Relaxed structures: Fm-3m Al(111) on Pnma BaCu2S2(001)

16 cells of Al(111) on 3 of BaCu2S2(001), with [2-1-1] along [1-10]; the film is strained by +3.0% and −2.3% in the plane and +0.0% along its normal. The learned potential PET-MAD placed the film on the substrate, for up to three pairs of terminations. DFT then relaxed up to 6 Å on each side of the interface, with the rest of the substrate held and the rest of the film rigid, and the same atoms of each slab alone.

The interface (Al96Ba30Cu60S60), relaxed in r2SCAN+rVV10:
246
Lattice="4.003 9.1885 0 -12.0091 0 0 0 0 51.2" pbc="T T F"
S -5.006 9.13 6.575
S -1.004 9.13 6.575
S 3 9.13 6.575
Ba -11.011 2.215 6.697
Ba -7.008 2.215 6.697
Ba -3.005 2.215 6.697
Ba -7.007 7.1 7.931
Ba -3.004 7.1 7.931
Ba 0.999 7.1 7.931
S -9.003 4.504 8.072
S -5 4.504 8.072
S -0.997 4.504 8.072
Cu -9.005 0.512 8.792
Cu -5.002 0.512 8.792
Cu -0.999 0.512 8.792
Cu -7.004 3.898 9.394
Cu -3.001 3.898 9.394
Cu 1.002 3.898 9.394
S -11.007 1.521 9.531
S -7.004 1.521 9.531
S -3.001 1.521 9.531
Cu -9.008 5.357 10.285
Cu -5.005 5.357 10.285
Cu -1.002 5.357 10.285
S -5.002 7.747 10.261
S -0.999 7.747 10.261
S 3.004 7.747 10.261
Cu -7.003 8.623 11.06
Cu -3 8.623 11.06
Cu 1.003 8.623 11.06
S -7.004 4.799 11.597
S -3.001 4.799 11.597
S 1.002 4.799 11.597
Ba -9.006 2.248 11.715
Ba -5.003 2.248 11.715
Ba -1 2.248 11.715
Ba -9.007 6.801 13.195
Ba -5.004 6.801 13.195
Ba -1.001 6.801 13.195
S -11.008 0.178 13.292
S -7.005 0.178 13.292
S -3.002 0.178 13.292
Cu -7.005 4.082 13.856
Cu -3.002 4.082 13.856
Cu 1.001 4.082 13.856
Cu -9.007 0.753 14.567
Cu -5.004 0.753 14.567
Cu -1.001 0.753 14.567
S -9.007 3.15 14.602
S -5.004 3.15 14.602
S -1.001 3.15 14.602
S -7.005 6.039 15.438
S -3.002 6.039 15.438
S 1.001 6.039 15.438
Cu -7.005 8.435 15.473
Cu -3.002 8.435 15.473
Cu 1.001 8.435 15.473
Cu -9.007 5.106 16.184
Cu -5.004 5.106 16.184
Cu -1.001 5.106 16.184
S -5.004 9.011 16.748
S -1.001 9.011 16.748
S 3.002 9.011 16.748
Ba -7.005 2.387 16.846
Ba -3.002 2.387 16.846
Ba 1.001 2.387 16.846
Ba -7.005 6.981 18.355
Ba -3.002 6.981 18.355
Ba 1.001 6.981 18.355
S -9.007 4.416 18.452
S -5.004 4.416 18.452
S -1.001 4.416 18.452
Cu -9.007 0.512 19.016
Cu -5.004 0.512 19.016
Cu -1.001 0.512 19.016
Cu -7.005 3.841 19.727
Cu -3.002 3.841 19.727
Cu 1.001 3.841 19.727
S -11.008 1.445 19.762
S -7.005 1.445 19.762
S -3.002 1.445 19.762
Cu -9.007 5.348 20.633
Cu -5.004 5.348 20.633
Cu -1.001 5.348 20.633
S -5.004 7.744 20.598
S -1.001 7.744 20.598
S 3.002 7.744 20.598
Cu -7.005 8.676 21.344
Cu -3.002 8.676 21.344
Cu 1.001 8.676 21.344
S -7.005 4.772 21.909
S -3.002 4.772 21.909
S 1.001 4.772 21.909
Ba -9.007 2.207 22.006
Ba -5.004 2.207 22.006
Ba -1.001 2.207 22.006
Ba -9.007 6.801 23.515
Ba -5.004 6.801 23.515
Ba -1.001 6.801 23.515
S -11.008 0.178 23.612
S -7.005 0.178 23.612
S -3.002 0.178 23.612
Cu -7.005 4.082 24.177
Cu -3.002 4.082 24.177
Cu 1.001 4.082 24.177
Cu -9.007 0.753 24.888
Cu -5.004 0.753 24.888
Cu -1.001 0.753 24.888
S -9.007 3.15 24.922
S -5.004 3.15 24.922
S -1.001 3.15 24.922
S -7.005 6.039 25.758
S -3.002 6.039 25.758
S 1.001 6.039 25.758
Cu -7.005 8.435 25.793
Cu -3.002 8.435 25.793
Cu 1.001 8.435 25.793
Cu -9.011 5.149 26.502
Cu -5.004 5.086 26.458
Cu -1 5.084 26.502
S -1.018 8.991 27.033
S -5.012 8.997 27.064
S 3.032 9.003 27.083
Ba -7.019 2.489 27.195
Ba -2.993 2.468 27.231
Ba 1.01 2.484 27.194
Ba -3.04 6.877 28.586
S -9.02 4.403 28.702
S -5.016 4.4 28.701
Ba -6.973 6.8 28.695
Ba 0.96 6.898 28.719
S -0.977 4.344 28.866
Cu -8.949 0.662 29.201
Cu -5.061 0.678 29.179
Cu -0.857 0.591 29.27
S -2.973 1.054 29.953
S -10.884 1.426 30.084
S -6.994 1.383 30.056
Cu 0.427 3.609 30.871
Cu -4.655 4.989 30.929
S -1.218 7.21 30.92
S 2.999 7.229 30.947
Cu -2.048 4.187 30.972
Cu -9.11 4.708 30.985
S -4.903 7.406 31.014
Cu -6.668 3.439 31.133
Cu -4.049 2.584 31.284
Cu -2.944 8.764 31.448
Cu -7.621 8.943 31.368
Cu -0.057 9.07 31.528
Al -10.545 1.81 32.564
Al -1.227 5.888 32.919
Al -0.98 3.028 32.996
Al -8.314 3.516 33.023
Al -3.479 4.224 33.042
Al 1.256 4.744 32.966
Al -6.095 5.2 33.034
Al -8.481 6.443 33.078
Al -5.736 2.386 33.196
Al -3.783 7.01 33.17
Al -6.257 8.135 33.245
Al -8.087 0.778 33.29
Al -3.216 1.316 33.302
Al 1.021 7.646 33.304
Al -0.752 0.248 33.411
Al -1.546 8.777 33.445
Al -9.866 3.349 35.345
Al -0.33 4.531 35.34
Al -5.093 3.953 35.398
Al -7.604 5.034 35.428
Al -9.639 0.495 35.526
Al -0.059 1.699 35.523
Al -7.372 2.2 35.516
Al -2.56 2.862 35.478
Al -2.824 5.667 35.461
Al 1.937 6.211 35.477
Al -5.338 6.777 35.467
Al -0.597 7.344 35.517
Al -7.845 7.935 35.521
Al -4.852 1.108 35.563
Al -3.132 8.507 35.599
Al 1.648 9.116 35.591
Al -11.192 0.301 37.813
Al -6.438 0.875 37.813
Al -1.685 1.449 37.813
Al -8.94 2.023 37.813
Al -4.186 2.598 37.813
Al 0.567 3.172 37.813
Al -6.688 3.746 37.813
Al -1.935 4.321 37.813
Al -9.19 4.895 37.813
Al -4.437 5.469 37.813
Al 0.317 6.043 37.813
Al -6.939 6.618 37.813
Al -2.185 7.192 37.813
Al 2.569 7.766 37.813
Al -4.687 8.341 37.813
Al 0.067 8.915 37.813
Al -0.767 0.109 40.109
Al -8.023 0.683 40.109
Al -3.269 1.258 40.109
Al -10.524 1.832 40.109
Al -5.771 2.406 40.109
Al -1.017 2.981 40.109
Al -8.273 3.555 40.109
Al -3.519 4.129 40.109
Al 1.234 4.703 40.109
Al -6.021 5.278 40.109
Al -1.268 5.852 40.109
Al -8.523 6.426 40.109
Al -3.769 7.001 40.109
Al 0.984 7.575 40.109
Al -6.271 8.149 40.109
Al -1.518 8.723 40.109
Al -9.637 0.471 42.398
Al -4.883 1.045 42.398
Al -0.129 1.619 42.398
Al -7.385 2.194 42.398
Al -2.631 2.768 42.398
Al -9.887 3.342 42.398
Al -5.133 3.917 42.398
Al -0.379 4.491 42.398
Al -7.635 5.065 42.398
Al -2.881 5.639 42.398
Al 1.872 6.214 42.398
Al -5.383 6.788 42.398
Al -0.63 7.362 42.398
Al -7.885 7.936 42.398
Al -3.131 8.511 42.398
Al 1.622 9.085 42.398
Al -11.236 0.271 44.713
Al -6.483 0.845 44.713
Al -1.729 1.419 44.713
Al -8.985 1.994 44.713
Al -4.231 2.568 44.713
Al 0.523 3.142 44.713
Al -6.733 3.717 44.713
Al -1.979 4.291 44.713
Al -9.235 4.865 44.713
Al -4.481 5.439 44.713
Al 0.272 6.014 44.713
Al -6.983 6.588 44.713
Al -2.229 7.162 44.713
Al 2.524 7.737 44.713
Al -4.731 8.311 44.713
Al 0.022 8.885 44.713

The strained slab of Fm-3m Al(111) alone (Al96), relaxed in r2SCAN+rVV10:
96
Lattice="4.003 9.1885 0 -12.0091 0 0 0 0 25.6" pbc="T T F"
Al -0.758 0.154 7.011
Al -8.014 0.728 7.011
Al -3.26 1.302 7.011
Al -10.516 1.877 7.012
Al -5.762 2.451 7.011
Al -1.008 3.025 7.012
Al -8.264 3.6 7.011
Al -3.51 4.174 7.011
Al 1.244 4.748 7.012
Al -6.012 5.322 7.011
Al -1.259 5.896 7.011
Al -8.514 6.471 7.011
Al -3.76 7.045 7.011
Al 0.993 7.619 7.011
Al -6.262 8.194 7.011
Al -1.509 8.768 7.011
Al -9.618 0.515 9.349
Al -4.865 1.089 9.348
Al -0.111 1.664 9.348
Al -7.367 2.238 9.348
Al -2.613 2.812 9.349
Al -9.869 3.387 9.348
Al -5.115 3.961 9.348
Al -0.361 4.535 9.348
Al -7.617 5.109 9.348
Al -2.863 5.684 9.348
Al 1.89 6.258 9.348
Al -5.365 6.832 9.348
Al -0.612 7.407 9.348
Al -7.867 7.981 9.348
Al -3.114 8.555 9.348
Al 1.64 9.129 9.348
Al -11.219 0.307 11.651
Al -6.465 0.881 11.651
Al -1.712 1.456 11.651
Al -8.967 2.03 11.651
Al -4.214 2.604 11.651
Al 0.54 3.179 11.651
Al -6.716 3.753 11.651
Al -1.962 4.327 11.651
Al -9.217 4.901 11.651
Al -4.464 5.476 11.651
Al 0.29 6.05 11.651
Al -6.966 6.624 11.651
Al -2.212 7.198 11.651
Al 2.542 7.773 11.651
Al -4.714 8.347 11.651
Al 0.04 8.921 11.651
Al -0.794 0.116 13.947
Al -8.05 0.69 13.947
Al -3.296 1.264 13.947
Al -10.552 1.839 13.947
Al -5.798 2.413 13.947
Al -1.044 2.987 13.947
Al -8.3 3.561 13.947
Al -3.546 4.136 13.947
Al 1.207 4.71 13.947
Al -6.048 5.284 13.947
Al -1.295 5.859 13.947
Al -8.55 6.433 13.947
Al -3.797 7.007 13.947
Al 0.957 7.581 13.947
Al -6.299 8.156 13.947
Al -1.545 8.73 13.947
Al -9.664 0.477 16.236
Al -4.91 1.052 16.236
Al -0.156 1.626 16.236
Al -7.412 2.2 16.236
Al -2.658 2.774 16.236
Al -9.914 3.349 16.236
Al -5.16 3.923 16.236
Al -0.407 4.497 16.236
Al -7.662 5.072 16.236
Al -2.909 5.646 16.236
Al 1.845 6.22 16.236
Al -5.41 6.794 16.236
Al -0.657 7.369 16.236
Al -7.912 7.943 16.236
Al -3.159 8.517 16.236
Al 1.595 9.091 16.236
Al -11.263 0.277 18.551
Al -6.51 0.852 18.551
Al -1.756 1.426 18.551
Al -9.012 2 18.551
Al -4.258 2.575 18.551
Al 0.496 3.149 18.551
Al -6.76 3.723 18.551
Al -2.006 4.297 18.551
Al -9.262 4.872 18.551
Al -4.508 5.446 18.551
Al 0.245 6.02 18.551
Al -7.01 6.595 18.551
Al -2.257 7.169 18.551
Al 2.497 7.743 18.551
Al -4.759 8.317 18.551
Al -0.005 8.892 18.551

The interface (Al96Ba30Cu60S60), relaxed in r2SCAN+rVV10:
246
Lattice="4.003 9.1885 0 -12.0091 0 0 0 0 51.2" pbc="T T F"
S -11.009 0.087 6.571
S -7.006 0.087 6.571
S -3.003 0.087 6.571
Ba -5.008 7.014 6.576
Ba -1.005 7.014 6.576
Ba 2.999 7.014 6.576
Cu -9.008 1.103 6.917
Cu -5.005 1.103 6.917
Cu -1.002 1.103 6.917
Cu -7 4.193 7.433
Cu -2.997 4.193 7.433
Cu 1.006 4.193 7.433
S -9.002 3.264 7.467
S -4.999 3.264 7.467
S -0.996 3.264 7.467
S -7.009 6.113 8.683
S -3.006 6.113 8.683
S 0.997 6.113 8.683
Cu -7.009 8.554 8.763
Cu -3.006 8.554 8.763
Cu 0.997 8.554 8.763
Cu -9.01 5.127 9.425
Cu -5.007 5.127 9.425
Cu -1.004 5.127 9.425
Ba -7.005 2.31 9.981
Ba -3.002 2.31 9.981
Ba 1.001 2.31 9.981
S -5.004 9.028 9.987
S -1.001 9.028 9.987
S 3.002 9.028 9.987
Ba -7.005 6.981 11.542
Ba -3.002 6.981 11.542
Ba 1.001 6.981 11.542
S -9.007 4.416 11.639
S -5.004 4.416 11.639
S -1.001 4.416 11.639
Cu -9.007 0.512 12.204
Cu -5.004 0.512 12.204
Cu -1.001 0.512 12.204
S -11.008 1.445 12.95
S -7.005 1.445 12.95
S -3.002 1.445 12.95
Cu -7.005 3.841 12.915
Cu -3.002 3.841 12.915
Cu 1.001 3.841 12.915
Cu -9.007 5.348 13.82
Cu -5.004 5.348 13.82
Cu -1.001 5.348 13.82
S -5.004 7.744 13.786
S -1.001 7.744 13.786
S 3.002 7.744 13.786
Cu -7.005 8.676 14.531
Cu -3.002 8.676 14.531
Cu 1.001 8.676 14.531
S -7.005 4.772 15.096
S -3.002 4.772 15.096
S 1.001 4.772 15.096
Ba -9.007 2.207 15.193
Ba -5.004 2.207 15.193
Ba -1.001 2.207 15.193
Ba -9.007 6.801 16.702
Ba -5.004 6.801 16.702
Ba -1.001 6.801 16.702
S -11.008 0.178 16.799
S -7.005 0.178 16.799
S -3.002 0.178 16.799
Cu -7.005 4.082 17.364
Cu -3.002 4.082 17.364
Cu 1.001 4.082 17.364
Cu -9.007 0.753 18.075
Cu -5.004 0.753 18.075
Cu -1.001 0.753 18.075
S -9.007 3.15 18.11
S -5.004 3.15 18.11
S -1.001 3.15 18.11
S -7.005 6.039 18.946
S -3.002 6.039 18.946
S 1.001 6.039 18.946
Cu -7.005 8.435 18.981
Cu -3.002 8.435 18.981
Cu 1.001 8.435 18.981
Cu -9.007 5.106 19.692
Cu -5.004 5.106 19.692
Cu -1.001 5.106 19.692
S -5.004 9.011 20.256
S -1.001 9.011 20.256
S 3.002 9.011 20.256
Ba -7.005 2.387 20.353
Ba -3.002 2.387 20.353
Ba 1.001 2.387 20.353
Ba -7.005 6.981 21.863
Ba -3.002 6.981 21.863
Ba 1.001 6.981 21.863
S -9.007 4.416 21.96
S -5.004 4.416 21.96
S -1.001 4.416 21.96
Cu -9.007 0.512 22.524
Cu -5.004 0.512 22.524
Cu -1.001 0.512 22.524
Cu -7.005 3.841 23.235
Cu -3.002 3.841 23.235
Cu 1.001 3.841 23.235
S -11.008 1.445 23.27
S -7.005 1.445 23.27
S -3.002 1.445 23.27
Cu -9.007 5.348 24.141
Cu -5.004 5.348 24.141
Cu -1.001 5.348 24.141
S -5.004 7.744 24.106
S -1.001 7.744 24.106
S 3.002 7.744 24.106
Cu -7.005 8.676 24.852
Cu -3.002 8.676 24.852
Cu 1.001 8.676 24.852
S -7.005 4.772 25.416
S -3.002 4.772 25.416
S 1.001 4.772 25.416
Ba -9.007 2.207 25.513
Ba -5.004 2.207 25.513
Ba -1.001 2.207 25.513
S -11.008 0.099 27.126
S -7.025 0.108 27.112
S -2.996 0.115 27.097
Ba -9.008 6.771 27.25
Ba -4.994 6.762 27.247
Ba -0.999 6.761 27.296
Cu -7.013 4.029 27.592
Cu -3.008 4.04 27.583
Cu 1.01 4.061 27.609
Cu -5.005 0.617 28.214
Cu -1.003 0.688 28.228
Cu -9.025 0.703 28.263
S -8.997 3.182 28.307
S -5.008 3.212 28.271
S -1.012 3.208 28.276
S 1.058 5.72 29.723
S -6.984 5.71 29.762
S -2.983 5.726 29.793
Ba -3.038 2.279 30.228
Ba -6.951 2.224 30.265
Ba 0.96 2.372 30.284
S -0.984 8.886 30.308
S 3.034 9.02 30.387
S -5.027 9.104 30.455
Cu -6.929 7.75 30.881
Cu -8.981 5.404 30.974
Cu -4.99 5.605 31.041
Cu -0.876 5.924 31.027
Cu 1.139 7.757 30.989
Cu -3.053 7.681 31.11
Al -7.05 5.478 32.681
Al -1.766 0.213 32.803
Al -9.064 0.808 32.894
Al -9.265 3.719 33.031
Al -2.374 5.901 32.992
Al -4.607 4.148 33.083
Al 0.142 4.754 33.098
Al 2.419 6.575 33.076
Al -4.809 7.144 33.053
Al -0.108 7.627 33.107
Al -2.553 8.889 33.223
Al -4.293 1.305 33.297
Al -2.033 3.026 33.335
Al -7.292 8.308 33.278
Al 0.482 1.919 33.448
Al -6.813 2.49 33.443
Al -8.612 5.145 35.379
Al -3.882 5.733 35.396
Al 0.869 6.29 35.411
Al -6.391 6.828 35.423
Al -8.441 2.25 35.528
Al -3.646 2.842 35.541
Al 1.139 3.464 35.545
Al -6.108 4.048 35.51
Al -1.367 4.593 35.484
Al -1.645 7.413 35.46
Al 3.109 8.003 35.481
Al -4.149 8.592 35.466
Al 0.644 9.118 35.483
Al -10.617 0.521 35.559
Al -5.884 1.103 35.59
Al -1.159 1.649 35.572
Al -0.225 0.339 37.812
Al -7.481 0.913 37.812
Al -2.727 1.487 37.812
Al -9.983 2.062 37.812
Al -5.229 2.636 37.812
Al -0.475 3.21 37.812
Al -7.731 3.784 37.812
Al -2.977 4.359 37.812
Al 1.776 4.933 37.812
Al -5.479 5.507 37.812
Al -0.726 6.082 37.812
Al -7.981 6.656 37.812
Al -3.228 7.23 37.812
Al 1.526 7.804 37.812
Al -5.729 8.379 37.812
Al -0.976 8.953 37.812
Al -1.81 0.147 40.108
Al -9.065 0.722 40.108
Al -4.312 1.296 40.108
Al 0.442 1.87 40.108
Al -6.814 2.445 40.108
Al -2.06 3.019 40.108
Al -9.316 3.593 40.108
Al -4.562 4.167 40.108
Al 0.192 4.742 40.108
Al -7.064 5.316 40.108
Al -2.31 5.89 40.108
Al 2.443 6.465 40.108
Al -4.812 7.039 40.108
Al -0.058 7.613 40.108
Al -7.314 8.187 40.108
Al -2.56 8.762 40.108
Al -10.679 0.509 42.397
Al -5.926 1.083 42.397
Al -1.172 1.657 42.397
Al -8.427 2.232 42.397
Al -3.674 2.806 42.397
Al 1.08 3.38 42.397
Al -6.176 3.955 42.397
Al -1.422 4.529 42.397
Al -8.678 5.103 42.397
Al -3.924 5.678 42.397
Al 0.83 6.252 42.397
Al -6.426 6.826 42.397
Al -1.672 7.4 42.397
Al 3.081 7.975 42.397
Al -4.174 8.549 42.397
Al 0.579 9.123 42.397
Al -0.27 0.309 44.712
Al -7.525 0.883 44.712
Al -2.772 1.458 44.712
Al -10.027 2.032 44.712
Al -5.274 2.606 44.712
Al -0.52 3.181 44.712
Al -7.775 3.755 44.712
Al -3.022 4.329 44.712
Al 1.732 4.903 44.712
Al -5.524 5.478 44.712
Al -0.77 6.052 44.712
Al -8.026 6.626 44.712
Al -3.272 7.2 44.712
Al 1.482 7.775 44.712
Al -5.774 8.349 44.712
Al -1.02 8.923 44.712

The interface (Al96Ba30Cu60S60), relaxed in r2SCAN+rVV10:
246
Lattice="4.003 9.1885 0 -12.0091 0 0 0 0 53.76" pbc="T T F"
S -8.997 3.036 7.32
S -4.994 3.036 7.32
S -0.991 3.036 7.32
Cu -6.994 4.124 7.333
Cu -2.991 4.124 7.333
Cu 1.012 4.124 7.333
Cu -9.007 1.002 7.995
Cu -5.004 1.002 7.995
Cu -1.001 1.002 7.995
S -7.003 6.128 8.403
S -3 6.128 8.403
S 1.004 6.128 8.403
Cu -7.004 8.398 8.775
Cu -3.001 8.398 8.775
Cu 1.002 8.398 8.775
Cu -9.005 5.352 9.064
Cu -5.002 5.352 9.064
Cu -0.999 5.352 9.064
S -5.002 8.998 9.796
S -0.999 8.998 9.796
S 3.004 8.998 9.796
Ba -7.004 2.534 9.936
Ba -3.001 2.534 9.936
Ba 1.002 2.534 9.936
Ba -7.005 6.919 11.437
Ba -3.002 6.919 11.437
Ba 1.001 6.919 11.437
S -9.005 4.451 11.495
S -5.002 4.451 11.495
S -0.999 4.451 11.495
Cu -9.007 0.512 12.063
Cu -5.004 0.512 12.063
Cu -1.001 0.512 12.063
S -11.008 1.445 12.809
S -7.005 1.445 12.809
S -3.002 1.445 12.809
Cu -7.005 3.841 12.774
Cu -3.002 3.841 12.774
Cu 1.001 3.841 12.774
S -5.004 7.744 13.645
S -1.001 7.744 13.645
S 3.002 7.744 13.645
Cu -9.007 5.348 13.679
Cu -5.004 5.348 13.679
Cu -1.001 5.348 13.679
Cu -7.005 8.676 14.39
Cu -3.002 8.676 14.39
Cu 1.001 8.676 14.39
S -7.005 4.772 14.955
S -3.002 4.772 14.955
S 1.001 4.772 14.955
Ba -9.007 2.207 15.052
Ba -5.004 2.207 15.052
Ba -1.001 2.207 15.052
Ba -9.007 6.801 16.561
Ba -5.004 6.801 16.561
Ba -1.001 6.801 16.561
S -11.008 0.178 16.659
S -7.005 0.178 16.659
S -3.002 0.178 16.659
Cu -7.005 4.082 17.223
Cu -3.002 4.082 17.223
Cu 1.001 4.082 17.223
Cu -9.007 0.753 17.934
Cu -5.004 0.753 17.934
Cu -1.001 0.753 17.934
S -9.007 3.15 17.969
S -5.004 3.15 17.969
S -1.001 3.15 17.969
S -7.005 6.039 18.805
S -3.002 6.039 18.805
S 1.001 6.039 18.805
Cu -7.005 8.435 18.84
Cu -3.002 8.435 18.84
Cu 1.001 8.435 18.84
Cu -9.007 5.106 19.551
Cu -5.004 5.106 19.551
Cu -1.001 5.106 19.551
S -5.004 9.011 20.115
S -1.001 9.011 20.115
S 3.002 9.011 20.115
Ba -7.005 2.387 20.212
Ba -3.002 2.387 20.212
Ba 1.001 2.387 20.212
Ba -7.005 6.981 21.721
Ba -3.002 6.981 21.721
Ba 1.001 6.981 21.721
S -9.007 4.416 21.819
S -5.004 4.416 21.819
S -1.001 4.416 21.819
Cu -9.007 0.512 22.383
Cu -5.004 0.512 22.383
Cu -1.001 0.512 22.383
S -11.008 1.445 23.129
S -7.005 1.445 23.129
S -3.002 1.445 23.129
Cu -7.005 3.841 23.094
Cu -3.002 3.841 23.094
Cu 1.001 3.841 23.094
Cu -9.007 5.348 24
Cu -5.004 5.348 24
Cu -1.001 5.348 24
S -5.004 7.744 23.965
S -1.001 7.744 23.965
S 3.002 7.744 23.965
Cu -7.005 8.676 24.711
Cu -3.002 8.676 24.711
Cu 1.001 8.676 24.711
S -7.005 4.772 25.275
S -3.002 4.772 25.275
S 1.001 4.772 25.275
Ba -9.007 2.207 25.372
Ba -5.004 2.207 25.372
Ba -1.001 2.207 25.372
S -11.005 0.225 26.93
S -7.002 0.204 26.944
S -3.001 0.206 26.946
Ba -9.009 6.835 26.857
Ba -4.996 6.842 26.851
Ba -0.998 6.832 26.863
Cu -6.998 4.071 27.58
Cu -3.002 4.061 27.575
Cu 1 4.067 27.575
Cu -5.001 0.741 28.281
Cu -8.99 0.773 28.265
Cu -1.006 0.758 28.278
S -9.004 3.137 28.349
S -5.002 3.101 28.334
S -0.996 3.116 28.345
S -6.995 6.103 29.031
S -3.016 6.059 29.067
S 1.017 6.078 29.076
Cu -6.997 8.517 29.078
Cu -2.994 8.47 29.117
Cu 1.004 8.479 29.121
Cu -5.035 5.057 29.736
Cu -0.994 5.096 29.726
Cu -8.964 5.125 29.785
S -4.989 9.047 30.394
S -1.004 9.019 30.417
S 3.016 9.054 30.413
Ba -7.011 2.377 30.714
Ba -3.004 2.374 30.73
Ba 1.032 2.425 30.74
Ba -3.022 6.934 31.926
Ba -6.955 7.06 31.864
S -5.039 4.451 31.995
S -0.989 4.501 31.981
S -8.94 4.587 32.032
Ba 1.013 7.002 31.952
Al -5.66 3.953 34.285
Al -0.98 4.436 34.337
Al -8.324 4.906 34.393
Al -10.229 0.376 34.888
Al -5.458 1.023 34.851
Al -0.723 1.557 34.891
Al -7.954 2.159 34.9
Al -3.23 2.717 34.956
Al -10.533 3.237 34.973
Al -1.19 7.3 34.994
Al -8.521 7.803 34.965
Al -3.723 8.458 35.017
Al 1.036 9.036 34.975
Al -3.42 5.529 35.104
Al -5.948 6.666 35.074
Al 1.266 6.033 35.164
Al -6.353 2.339 37.21
Al -1.599 2.916 37.245
Al -8.845 3.494 37.224
Al -6.62 5.144 37.249
Al -1.356 0.035 37.269
Al -8.614 0.62 37.258
Al -3.861 1.182 37.256
Al -11.121 1.723 37.25
Al -4.127 4.025 37.282
Al 0.629 4.572 37.324
Al -1.823 5.756 37.303
Al -9.081 6.323 37.305
Al -4.351 6.917 37.329
Al 0.398 7.499 37.316
Al -6.864 8.06 37.286
Al -2.095 8.661 37.287
Al -11.769 0.232 39.596
Al -7.015 0.806 39.596
Al -2.262 1.381 39.596
Al -9.517 1.955 39.596
Al -4.764 2.529 39.596
Al -0.01 3.104 39.596
Al -7.265 3.678 39.596
Al -2.512 4.252 39.596
Al -9.767 4.826 39.596
Al -5.014 5.401 39.596
Al -0.26 5.975 39.596
Al -7.516 6.549 39.596
Al -2.762 7.123 39.596
Al 1.992 7.698 39.596
Al -5.264 8.272 39.596
Al -0.51 8.846 39.596
Al -10.184 0.424 41.892
Al -5.431 0.998 41.892
Al -0.677 1.572 41.892
Al -7.933 2.146 41.892
Al -3.179 2.721 41.892
Al -10.434 3.295 41.892
Al -5.681 3.869 41.892
Al -0.927 4.444 41.892
Al -8.183 5.018 41.892
Al -3.429 5.592 41.892
Al 1.325 6.166 41.892
Al -5.931 6.741 41.892
Al -1.177 7.315 41.892
Al -8.433 7.889 41.892
Al -3.679 8.463 41.892
Al 1.074 9.038 41.892
Al -1.315 0.062 44.181
Al -8.57 0.636 44.181
Al -3.817 1.211 44.181
Al -11.072 1.785 44.181
Al -6.319 2.359 44.181
Al -1.565 2.933 44.181
Al -8.821 3.508 44.181
Al -4.067 4.082 44.181
Al 0.687 4.656 44.181
Al -6.569 5.231 44.181
Al -1.815 5.805 44.181
Al -9.071 6.379 44.181
Al -4.317 6.953 44.181
Al 0.436 7.528 44.181
Al -6.819 8.102 44.181
Al -2.066 8.676 44.181
Al -11.724 0.262 46.495
Al -6.971 0.836 46.495
Al -2.217 1.41 46.495
Al -9.473 1.985 46.495
Al -4.719 2.559 46.495
Al 0.035 3.133 46.495
Al -7.221 3.708 46.495
Al -2.467 4.282 46.495
Al -9.723 4.856 46.495
Al -4.969 5.43 46.495
Al -0.216 6.005 46.495
Al -7.471 6.579 46.495
Al -2.718 7.153 46.495
Al 2.036 7.728 46.495
Al -5.219 8.302 46.495
Al -0.466 8.876 46.495
